Relaxed structures: R-3m Sr2NI(0001) on I-42d CuInSe2(101)

8 cells of Sr2NI(0001) on 3 of CuInSe2(101), with [1-100] along [11-1]; the film is strained by +2.5% and −1.0% in the plane and −0.3% along its normal. The learned potential PET-MAD placed the film on the substrate, for up to three pairs of terminations. DFT then relaxed up to 6 Å on each side of the interface, with the rest of the substrate held and the rest of the film rigid, and the same atoms of each slab alone.

The interface (30 Cu, 24 I, 30 In, 24 N, 60 Se and 48 Sr atoms), relaxed in r2SCAN+rVV10:
216
Lattice="-2.893 6.4874 0 -14.4651 -6.4874 0 0 0 64" pbc="T T F"
Se -13.08 -0.687 7.689
Se -7.294 -0.687 7.689
Se -4.401 5.8 7.689
Se -15.65 -3.128 8.857
Se -9.864 -3.128 8.857
Se -6.971 3.359 8.857
In -14.028 1.174 9.064
In -8.242 1.174 9.064
In -2.456 1.174 9.064
In -11.549 -1.331 9.631
In -5.763 -1.331 9.631
In -2.87 5.156 9.631
Se -13.145 -5.708 10.592
Se -10.252 0.78 10.592
Se -4.466 0.78 10.592
Cu -14.609 -3.773 10.914
Cu -8.823 -3.773 10.914
Cu -5.93 2.715 10.914
Se -13.173 -1.92 11.626
Se -7.387 -1.92 11.626
Se -4.494 4.567 11.626
Cu -14.447 0.029 12.255
Cu -8.661 0.029 12.255
Cu -2.875 0.029 12.255
Se -13.031 1.921 12.783
Se -7.245 1.921 12.783
Se -1.458 1.921 12.783
In -11.572 -2.544 13.577
In -5.786 -2.544 13.577
In -2.893 3.944 13.577
Se -15.737 -0.599 14.225
Se -9.951 -0.599 14.225
Se -4.165 -0.599 14.225
In -14.465 -5.142 14.872
In -11.572 1.345 14.872
In -5.786 1.345 14.872
Se -13.019 -3.12 15.676
Se -7.233 -3.12 15.676
Se -4.34 3.368 15.676
Cu -14.465 -1.253 16.167
Cu -8.679 -1.253 16.167
Cu -2.893 -1.253 16.167
Se -13.193 0.691 16.814
Se -7.407 0.691 16.814
Se -1.621 0.691 16.814
Cu -11.572 -3.852 17.462
Cu -8.679 2.635 17.462
Cu -2.893 2.635 17.462
Se -15.912 -1.986 17.953
Se -10.126 -1.986 17.953
Se -7.233 4.502 17.953
In -14.465 -6.451 18.756
In -11.572 0.037 18.756
In -5.786 0.037 18.756
Se -12.844 -4.506 19.404
Se -9.951 1.981 19.404
Se -4.165 1.981 19.404
In -14.465 -2.562 20.051
In -8.679 -2.562 20.051
In -5.786 3.926 20.051
Se -13.019 -0.54 20.855
Se -7.233 -0.54 20.855
Se -1.447 -0.54 20.855
Cu -11.572 -5.16 21.346
Cu -8.679 1.327 21.346
Cu -2.893 1.327 21.346
Se -10.3 -3.216 21.993
Se -7.407 3.271 21.993
Se -1.621 3.271 21.993
Cu -11.572 -1.272 22.64
Cu -5.786 -1.272 22.64
Cu -2.893 5.216 22.64
Se -15.912 0.595 23.131
Se -10.126 0.595 23.131
Se -4.34 0.595 23.131
In -14.465 -3.87 23.935
In -8.679 -3.87 23.935
In -5.786 2.617 23.935
Se -12.844 -1.926 24.582
Se -7.058 -1.926 24.582
Se -4.165 4.561 24.582
In -14.465 0.018 25.23
In -8.679 0.018 25.23
In -2.893 0.018 25.23
Se -10.126 -4.447 26.034
Se -7.233 2.041 26.034
Se -1.447 2.041 26.034
Cu -11.572 -2.58 26.525
Cu -5.786 -2.58 26.525
Cu -2.893 3.907 26.525
Se -16.086 -0.636 27.172
Se -10.3 -0.636 27.172
Se -4.514 -0.636 27.172
Cu -14.486 -5.183 27.843
Cu -11.577 1.315 27.816
Cu -5.767 1.323 27.793
Se -12.952 -3.386 28.322
Se -10.104 3.138 28.328
Se -4.305 3.137 28.323
In -14.308 -1.263 28.966
In -8.669 -1.343 29.062
In -5.762 5.152 29.091
Se -7.184 0.708 29.645
Se -1.278 0.634 29.789
Se -12.794 0.719 29.802
In -2.958 2.548 30.515
In -11.678 -3.943 30.572
In -8.845 2.516 30.563
Se -15.828 -1.88 30.944
Se -10.198 -1.794 31.136
Se -4.521 -1.834 31.069
Cu -5.692 0.229 31.373
Cu -14.218 -6.339 31.561
Cu -11.362 0.364 31.698
Cu -14.255 -3.23 32.093
Cu -8.607 -3.006 32.202
Cu -5.672 3.748 32.259
Se -4.456 1.849 32.503
Se -12.76 -4.883 32.729
Se -10.016 1.937 32.882
I -1.785 -0.628 33.549
I -12.799 -1.024 33.571
I -7.149 -0.43 33.554
I -1.64 3.327 34.046
Sr -11.766 -3.566 35.916
Sr -4.426 -0.379 35.875
Sr -7.734 2.001 35.909
Sr -11.293 0.44 35.992
Sr -4.094 3.675 36
Sr -8.059 -2.063 36.068
Sr -14.913 -1.141 36.114
Sr -0.819 1.178 36.141
N -10.35 -1.734 37.24
N -6.428 3.91 37.16
N -6.745 -0.152 37.344
N -13.569 0.766 37.304
N -3.145 1.416 37.335
N -9.952 2.298 37.251
N -13.885 -3.357 37.388
N -2.749 5.541 37.416
Sr -9.395 -3.927 38.595
Sr -5.728 -2.303 38.568
Sr -12.589 -1.493 38.63
Sr -2.177 -0.711 38.622
Sr -8.988 0.137 38.608
Sr -5.407 1.69 38.575
Sr -1.792 3.376 38.635
Sr -12.962 -5.504 38.665
I -11.677 -3.62 41.13
I -8.061 -1.998 41.13
I -14.932 -1.187 41.13
I -4.444 -0.376 41.13
I -11.316 0.435 41.13
I -0.828 1.246 41.13
I -7.699 2.056 41.13
I -4.083 3.678 41.13
Sr -13.976 -3.334 43.666
Sr -10.36 -1.712 43.666
Sr -6.744 -0.09 43.666
Sr -13.615 0.721 43.666
Sr -3.128 1.531 43.666
Sr -9.999 2.342 43.666
Sr -6.382 3.964 43.666
Sr -2.766 5.586 43.666
N -13.002 -5.512 44.976
N -9.385 -3.89 44.976
N -5.769 -2.268 44.976
N -12.64 -1.457 44.976
N -2.153 -0.646 44.976
N -9.024 0.165 44.976
N -5.407 1.787 44.976
N -1.791 3.409 44.976
Sr -11.668 -3.637 46.286
Sr -8.051 -2.015 46.286
Sr -14.922 -1.205 46.286
Sr -4.435 -0.394 46.286
Sr -11.306 0.417 46.286
Sr -0.819 1.228 46.286
Sr -7.69 2.039 46.286
Sr -4.074 3.661 46.286
I -13.967 -3.35 48.822
I -10.351 -1.728 48.822
I -6.735 -0.106 48.822
I -13.606 0.705 48.822
I -3.119 1.516 48.822
I -9.99 2.327 48.822
I -6.373 3.949 48.822
I -2.757 5.57 48.822
Sr -12.655 -1.432 51.323
Sr -9.039 0.19 51.323
Sr -5.423 1.811 51.323
Sr -1.806 3.433 51.323
Sr -13.026 -5.464 51.36
Sr -9.41 -3.842 51.36
Sr -5.794 -2.22 51.36
Sr -2.177 -0.599 51.36
N -14.954 -1.148 52.606
N -11.338 0.474 52.606
N -7.721 2.096 52.606
N -4.105 3.718 52.606
N -11.678 -3.629 52.675
N -8.062 -2.007 52.675
N -4.446 -0.385 52.675
N -0.829 1.237 52.675
Sr -13.584 0.659 53.927
Sr -9.967 2.28 53.927
Sr -6.351 3.902 53.927
Sr -2.735 5.524 53.927
Sr -13.998 -3.279 54
Sr -10.382 -1.657 54
Sr -6.766 -0.035 54
Sr -3.15 1.586 54
I -12.679 -1.374 56.342
I -9.063 0.248 56.342
I -5.447 1.87 56.342
I -1.831 3.492 56.342

The strained slab of R-3m Sr2NI(0001) alone (24 I, 24 N and 48 Sr atoms), relaxed in r2SCAN+rVV10:
96
Lattice="-2.893 6.4874 0 -14.4651 -6.4874 0 0 0 35.84" pbc="T T F"
I -12.238 -1.423 6.526
I -2.377 -0.854 6.542
I -6.961 -0.067 6.539
I -1.697 3.361 6.535
Sr -14.856 -1.286 8.887
Sr -0.936 1.185 8.858
Sr -4.035 3.712 8.881
Sr -11.693 -3.567 8.989
Sr -8.038 -1.924 9.034
Sr -4.471 -0.393 8.951
Sr -11.301 0.395 9.022
Sr -7.665 2.034 9.019
N -13.563 0.719 10.226
N -9.976 2.355 10.186
N -2.723 5.52 10.247
N -13.909 -3.362 10.266
N -10.332 -1.736 10.31
N -3.112 1.45 10.263
N -6.394 3.902 10.28
N -6.766 -0.13 10.414
Sr -13.003 -5.579 11.504
Sr -2.128 -0.705 11.547
Sr -1.769 3.35 11.533
Sr -9.374 -3.913 11.567
Sr -5.732 -2.285 11.604
Sr -12.64 -1.503 11.607
Sr -8.99 0.132 11.644
Sr -5.363 1.757 11.585
I -11.671 -3.622 14.1
I -8.054 -2 14.1
I -14.925 -1.189 14.1
I -4.438 -0.378 14.1
I -11.309 0.433 14.1
I -0.822 1.244 14.1
I -7.693 2.055 14.1
I -4.077 3.676 14.1
Sr -13.97 -3.336 16.636
Sr -10.354 -1.714 16.636
Sr -6.738 -0.092 16.636
Sr -13.608 0.719 16.636
Sr -3.121 1.53 16.636
Sr -9.992 2.341 16.636
Sr -6.376 3.962 16.636
Sr -2.76 5.584 16.636
N -12.995 -5.513 17.945
N -9.379 -3.892 17.945
N -5.763 -2.27 17.945
N -12.634 -1.459 17.945
N -2.146 -0.648 17.945
N -9.017 0.163 17.945
N -5.401 1.785 17.945
N -1.785 3.407 17.945
Sr -11.661 -3.639 19.255
Sr -8.045 -2.017 19.255
Sr -14.916 -1.206 19.255
Sr -4.429 -0.395 19.255
Sr -11.3 0.416 19.255
Sr -0.812 1.226 19.255
Sr -7.683 2.037 19.255
Sr -4.067 3.659 19.255
I -13.961 -3.352 21.791
I -10.345 -1.73 21.791
I -6.728 -0.108 21.791
I -13.599 0.703 21.791
I -3.112 1.514 21.791
I -9.983 2.325 21.791
I -6.367 3.947 21.791
I -2.751 5.569 21.791
Sr -13.02 -5.466 24.329
Sr -9.404 -3.844 24.329
Sr -5.787 -2.222 24.329
Sr -12.649 -1.434 24.293
Sr -2.171 -0.6 24.329
Sr -9.032 0.188 24.293
Sr -5.416 1.81 24.293
Sr -1.8 3.431 24.293
N -11.672 -3.631 25.645
N -8.055 -2.009 25.645
N -14.948 -1.15 25.576
N -4.439 -0.387 25.645
N -11.331 0.472 25.576
N -0.823 1.235 25.645
N -7.715 2.094 25.576
N -4.099 3.716 25.576
Sr -13.577 0.657 26.896
Sr -9.961 2.279 26.896
Sr -6.345 3.9 26.896
Sr -2.728 5.522 26.896
Sr -13.992 -3.281 26.969
Sr -10.376 -1.659 26.969
Sr -6.759 -0.037 26.969
Sr -3.143 1.585 26.969
I -12.673 -1.375 29.312
I -9.057 0.246 29.312
I -5.44 1.868 29.312
I -1.824 3.49 29.312

The interface (30 Cu, 24 I, 30 In, 24 N, 60 Se and 48 Sr atoms), relaxed in r2SCAN+rVV10:
216
Lattice="-2.893 6.4874 0 -14.4651 -6.4874 0 0 0 64" pbc="T T F"
Se -12.857 -4.429 7.565
Se -9.964 2.059 7.565
Se -4.178 2.059 7.565
Cu -14.464 -5.808 8.339
Cu -11.571 0.68 8.339
Cu -5.785 0.68 8.339
Cu -14.17 -3.112 8.934
Cu -8.384 -3.112 8.934
Cu -5.491 3.376 8.934
Se -13.161 -0.758 9.113
Se -7.375 -0.758 9.113
Se -4.482 5.729 9.113
In -11.69 -5.101 9.757
In -8.797 1.387 9.757
In -3.011 1.387 9.757
Se -15.82 -3.203 10.572
Se -10.034 -3.203 10.572
Se -7.141 3.284 10.572
In -11.594 -1.179 11.161
In -5.808 -1.179 11.161
In -2.915 5.309 11.161
Se -13.01 -5.686 11.963
Se -10.117 0.802 11.963
Se -4.331 0.802 11.963
Cu -14.465 -3.834 12.455
Cu -8.679 -3.834 12.455
Cu -5.786 2.654 12.455
Se -13.193 -1.889 13.102
Se -7.407 -1.889 13.102
Se -4.514 4.598 13.102
Cu -14.465 0.055 13.75
Cu -8.679 0.055 13.75
Cu -2.893 0.055 13.75
Se -13.019 1.922 14.241
Se -7.233 1.922 14.241
Se -1.447 1.921 14.241
In -11.572 -2.544 15.044
In -5.786 -2.544 15.044
In -2.893 3.944 15.044
Se -15.737 -0.599 15.692
Se -9.951 -0.599 15.692
Se -4.165 -0.599 15.692
In -14.465 -5.142 16.339
In -11.572 1.345 16.339
In -5.786 1.345 16.339
Se -13.019 -3.12 17.143
Se -7.233 -3.12 17.143
Se -4.34 3.368 17.143
Cu -14.465 -1.253 17.634
Cu -8.679 -1.253 17.634
Cu -2.893 -1.253 17.634
Se -13.193 0.691 18.281
Se -7.407 0.691 18.281
Se -1.621 0.691 18.281
Cu -11.572 -3.852 18.929
Cu -8.679 2.635 18.929
Cu -2.893 2.635 18.929
Se -15.912 -1.986 19.419
Se -10.126 -1.986 19.419
Se -7.233 4.502 19.419
In -14.465 -6.451 20.223
In -11.572 0.037 20.223
In -5.786 0.037 20.223
Se -12.844 -4.506 20.871
Se -9.951 1.981 20.871
Se -4.165 1.981 20.871
In -14.465 -2.562 21.518
In -8.679 -2.562 21.518
In -5.786 3.926 21.518
Se -13.019 -0.54 22.322
Se -7.233 -0.54 22.322
Se -1.447 -0.54 22.322
Cu -11.572 -5.16 22.813
Cu -8.679 1.327 22.813
Cu -2.893 1.327 22.813
Se -10.3 -3.216 23.46
Se -7.407 3.271 23.46
Se -1.621 3.271 23.46
Cu -11.572 -1.272 24.107
Cu -5.786 -1.272 24.107
Cu -2.893 5.216 24.107
Se -15.912 0.595 24.598
Se -10.126 0.595 24.598
Se -4.34 0.595 24.598
In -14.465 -3.87 25.402
In -8.679 -3.87 25.402
In -5.786 2.617 25.402
Se -12.844 -1.926 26.049
Se -7.058 -1.926 26.049
Se -4.165 4.561 26.049
In -14.465 0.018 26.697
In -8.679 0.018 26.697
In -2.893 0.018 26.697
Se -10.132 -4.424 27.465
Se -7.253 2.034 27.485
Se -1.462 2.057 27.505
Cu -11.597 -2.566 28.017
Cu -5.776 -2.565 27.97
Cu -2.922 3.913 28.01
Se -16.114 -0.624 28.6
Se -4.513 -0.643 28.643
Se -10.211 -0.702 28.702
Cu -11.473 1.296 29.121
Cu -14.505 -5.188 29.314
Cu -5.909 1.197 29.301
Se -4.581 3.204 29.619
Se -13.105 -3.251 29.769
Se -10.074 3.164 29.756
In -14.516 -1.165 30.614
In -8.605 -1.308 30.72
In -2.963 -1.22 30.684
Se -12.811 0.708 30.985
In -2.67 2.729 31.238
Se -1.262 0.608 31.266
Se -6.901 0.543 31.364
In -11.409 -3.815 31.641
In -8.345 2.647 31.611
Se -16.178 -1.787 32.486
Se -9.859 -2.171 32.844
Se -4.33 -1.885 32.862
I -13.41 -4.624 33.703
I -9.95 1.446 33.707
I -4.16 2.103 33.715
I -13.163 -0.676 34.083
Sr -8.901 -1.094 36.036
Sr -1.546 2.11 36.017
Sr -4.854 4.508 36.018
Sr -15.63 -0.336 36.092
Sr -8.421 2.931 36.112
Sr -12.419 -2.787 36.247
Sr -5.202 0.41 36.152
Sr -12.069 1.328 36.224
N -0.654 -0.09 37.276
N -7.472 0.753 37.345
N -7.803 -3.239 37.42
N -4.193 -1.69 37.354
N -11.438 -4.951 37.534
N -14.735 -2.576 37.46
N -11.012 -0.868 37.515
N -3.876 2.334 37.451
Sr -13.758 -4.717 38.727
Sr -6.524 -1.439 38.708
Sr -2.862 0.187 38.678
Sr -9.724 0.998 38.739
Sr -6.11 2.618 38.712
Sr -2.534 4.191 38.685
Sr -10.092 -3.023 38.779
Sr -13.382 -0.625 38.765
I -12.421 -2.755 41.244
I -8.804 -1.133 41.244
I -15.675 -0.322 41.244
I -5.188 0.488 41.244
I -12.059 1.299 41.244
I -1.572 2.11 41.244
I -8.443 2.921 41.244
I -4.826 4.543 41.244
Sr -11.465 -4.902 43.78
Sr -7.849 -3.28 43.78
Sr -14.72 -2.469 43.78
Sr -4.233 -1.658 43.78
Sr -11.104 -0.847 43.78
Sr -0.616 -0.037 43.78
Sr -7.487 0.774 43.78
Sr -3.871 2.396 43.78
N -13.745 -4.647 45.09
N -10.129 -3.025 45.09
N -6.512 -1.403 45.09
N -13.383 -0.592 45.09
N -2.896 0.219 45.09
N -9.767 1.03 45.09
N -6.151 2.652 45.09
N -2.534 4.273 45.09
Sr -12.411 -2.773 46.4
Sr -8.795 -1.151 46.4
Sr -15.666 -0.34 46.4
Sr -5.179 0.471 46.4
Sr -12.05 1.282 46.4
Sr -1.562 2.093 46.4
Sr -8.433 2.904 46.4
Sr -4.817 4.526 46.4
I -11.456 -4.918 48.936
I -7.84 -3.296 48.936
I -14.711 -2.485 48.936
I -4.224 -1.674 48.936
I -11.095 -0.863 48.936
I -0.607 -0.052 48.936
I -7.478 0.759 48.936
I -3.862 2.381 48.936
Sr -13.398 -0.568 51.438
Sr -9.782 1.054 51.438
Sr -6.166 2.676 51.438
Sr -2.55 4.298 51.438
Sr -13.77 -4.599 51.474
Sr -10.153 -2.978 51.474
Sr -6.537 -1.356 51.474
Sr -2.921 0.266 51.474
N -15.697 -0.283 52.721
N -12.081 1.339 52.721
N -8.465 2.961 52.721
N -4.849 4.583 52.721
N -12.422 -2.764 52.79
N -8.805 -1.142 52.79
N -5.189 0.48 52.79
N -1.573 2.102 52.79
Sr -11.434 -4.964 54.041
Sr -7.818 -3.342 54.041
Sr -4.201 -1.72 54.041
Sr -0.585 -0.098 54.041
Sr -14.742 -2.414 54.114
Sr -11.125 -0.792 54.114
Sr -7.509 0.829 54.114
Sr -3.893 2.451 54.114
I -13.423 -0.509 56.457
I -9.806 1.113 56.457
I -6.19 2.735 56.457
I -2.574 4.357 56.457
